Relaxed structures: TiTaAl

In TiTaAl, every Ti atom was replaced by Zr, Nb or Hf. Each began in the structure of TiTaAl, and the atoms and the lattice relaxed within its symmetry.

TiTaAl (P63/mmc), relaxed in PBEsol (VASP):
{"group": "P6_3/mmc", "cell": {"a": 4.56, "c": 5.416}, "sites": [["Al", "2d", "1/3", "2/3", 0.75], ["Ta", "2a", 0, 0, 0], ["Ti", "2c", "1/3", "2/3", 0.25]]}

TiTaAl (P63/mmc), relaxed in mBEEF (VASP):
{"group": "P6_3/mmc", "cell": {"a": 4.562, "c": 5.395}, "sites": [["Al", "2d", "1/3", "2/3", 0.75], ["Ta", "2a", 0, 0, 0], ["Ti", "2c", "1/3", "2/3", 0.25]]}

TiTaAl (P63/mmc), relaxed in WC (SIESTA):
{"group": "P6_3/mmc", "cell": {"a": 4.576, "c": 5.433}, "sites": [["Al", "2d", "1/3", "2/3", 0.75], ["Ta", "2a", 0, 0, 0], ["Ti", "2c", "1/3", "2/3", 0.25]]}

ZrTaAl (P63/mmc), relaxed in PBEsol (VASP):
{"group": "P6_3/mmc", "cell": {"a": 4.759, "c": 5.568}, "sites": [["Al", "2d", "1/3", "2/3", 0.75], ["Ta", "2a", 0, 0, 0], ["Zr", "2c", "1/3", "2/3", 0.25]]}

ZrTaAl (P63/mmc), relaxed in mBEEF (VASP):
{"group": "P6_3/mmc", "cell": {"a": 4.764, "c": 5.55}, "sites": [["Al", "2d", "1/3", "2/3", 0.75], ["Ta", "2a", 0, 0, 0], ["Zr", "2c", "1/3", "2/3", 0.25]]}

NbTaAl (P63/mmc), relaxed in PBEsol (VASP):
{"group": "P6_3/mmc", "cell": {"a": 4.625, "c": 5.433}, "sites": [["Al", "2d", "1/3", "2/3", 0.75], ["Nb", "2c", "1/3", "2/3", 0.25], ["Ta", "2a", 0, 0, 0]]}

NbTaAl (P63/mmc), relaxed in mBEEF (VASP):
{"group": "P6_3/mmc", "cell": {"a": 4.622, "c": 5.398}, "sites": [["Al", "2d", "1/3", "2/3", 0.75], ["Nb", "2c", "1/3", "2/3", 0.25], ["Ta", "2a", 0, 0, 0]]}

HfTaAl (P63/mmc), relaxed in mBEEF (VASP):
{"group": "P6_3/mmc", "cell": {"a": 4.71, "c": 5.519}, "sites": [["Al", "2d", "1/3", "2/3", 0.75], ["Hf", "2c", "1/3", "2/3", 0.25], ["Ta", "2a", 0, 0, 0]]}

HfTaAl (P63/mmc), relaxed in WC (SIESTA):
{"group": "P6_3/mmc", "cell": {"a": 4.733, "c": 5.56}, "sites": [["Al", "2d", "1/3", "2/3", 0.75], ["Hf", "2c", "1/3", "2/3", 0.25], ["Ta", "2a", 0, 0, 0]]}

HfTaAl (P63/mmc), held on the lattice of TiTaAl, relaxed in r2SCAN (VASP):
{"group": "P6_3/mmc", "cell": {"a": 4.586, "c": 5.461}, "sites": [["Al", "2d", "1/3", "2/3", 0.75], ["Hf", "2c", "1/3", "2/3", 0.25], ["Ta", "2a", 0, 0, 0]]}

HfTaAl (P63/mmc), held on the lattice of TiTaAl, relaxed in PBEsol (VASP):
{"group": "P6_3/mmc", "cell": {"a": 4.56, "c": 5.416}, "sites": [["Al", "2d", "1/3", "2/3", 0.75], ["Hf", "2c", "1/3", "2/3", 0.25], ["Ta", "2a", 0, 0, 0]]}

HfTaAl (P63/mmc), held on the lattice of TiTaAl, relaxed in mBEEF (VASP):
{"group": "P6_3/mmc", "cell": {"a": 4.562, "c": 5.395}, "sites": [["Al", "2d", "1/3", "2/3", 0.75], ["Hf", "2c", "1/3", "2/3", 0.25], ["Ta", "2a", 0, 0, 0]]}
